Relaxed surfaces of SeMgO3 (R-3)

Miller indices refer to the conventional cell with roughly a = 5.2 Å, c = 17.2 Å. A slab's termination, or an adsorbate's site, needn't be the most stable one. Unless it was free, the lattice is the bulk crystal's, which may come from another functional.

A (0001) slab (6 Mg, 18 O and 6 Se atoms), relaxed in r2SCAN+rVV10:
30
Lattice="4.9726 0 0 -2.4863 4.3064 0 0 0 30.1425" pbc="T T F"
Se 0 0 7.143
O 1.556 0.001 7.849
O 4.194 1.347 7.849
O 1.709 2.958 7.849
Mg 2.486 1.435 9.011
Mg 0 2.871 9.002
O 0.777 1.35 10.164
O -1.706 2.958 10.164
O 0.929 4.305 10.164
Se 0 0 10.874
Se 0 2.871 13.204
O -0.776 1.521 13.915
O 1.557 2.874 13.915
O -0.781 4.218 13.915
Mg 0 0 15.079
Mg 2.486 1.435 15.063
O 0.781 1.523 16.228
O -1.557 2.868 16.228
O 0.776 4.221 16.228
Se 0 2.871 16.938
Se 2.486 1.435 19.268
O 1.709 0.086 19.979
O 4.044 1.437 19.979
O 1.706 2.784 19.979
Mg 0 0 21.132
Mg 0 2.871 21.141
O 3.265 0.089 22.293
O 0.93 1.434 22.293
O 3.263 2.783 22.293
Se 2.486 1.435 23

A (0001) slab (8 Mg, 24 O and 8 Se atoms), relaxed in r2SCAN+rVV10 with the first 12 atoms held:
40
Lattice="4.9726 0 0 -2.4863 4.3064 0 0 0 36.188" pbc="T T F"
Mg 0 0 15.079
Mg 2.486 1.435 15.063
O 0.783 1.521 16.225
O -1.56 2.868 16.225
O 0.778 4.224 16.225
Se 0 2.871 16.937
Se 2.486 1.435 19.251
O 1.709 0.083 19.963
O 4.047 1.438 19.963
O 1.704 2.785 19.963
Mg 0 0 21.109
Mg 0 2.871 21.125
Se 0 0 7.143
O 1.556 0.001 7.849
O 4.194 1.347 7.849
O 1.709 2.958 7.849
Mg 2.486 1.435 9.011
Mg 0 2.871 9.002
O 0.777 1.35 10.164
O -1.706 2.958 10.164
O 0.929 4.305 10.164
Se 0 0 10.874
Se 0 2.871 13.204
O -0.776 1.521 13.915
O 1.557 2.874 13.915
O -0.781 4.218 13.915
O 3.267 0.088 22.273
O 0.929 1.433 22.273
O 3.263 2.786 22.273
Se 2.486 1.435 22.984
Se 0 0 25.314
O 1.558 0.002 26.024
O 4.192 1.348 26.024
O 1.709 2.957 26.024
Mg 2.486 1.435 27.186
Mg 0 2.871 27.177
O 0.777 1.348 28.339
O -1.707 2.96 28.339
O 0.93 4.305 28.339
Se 0 0 29.045
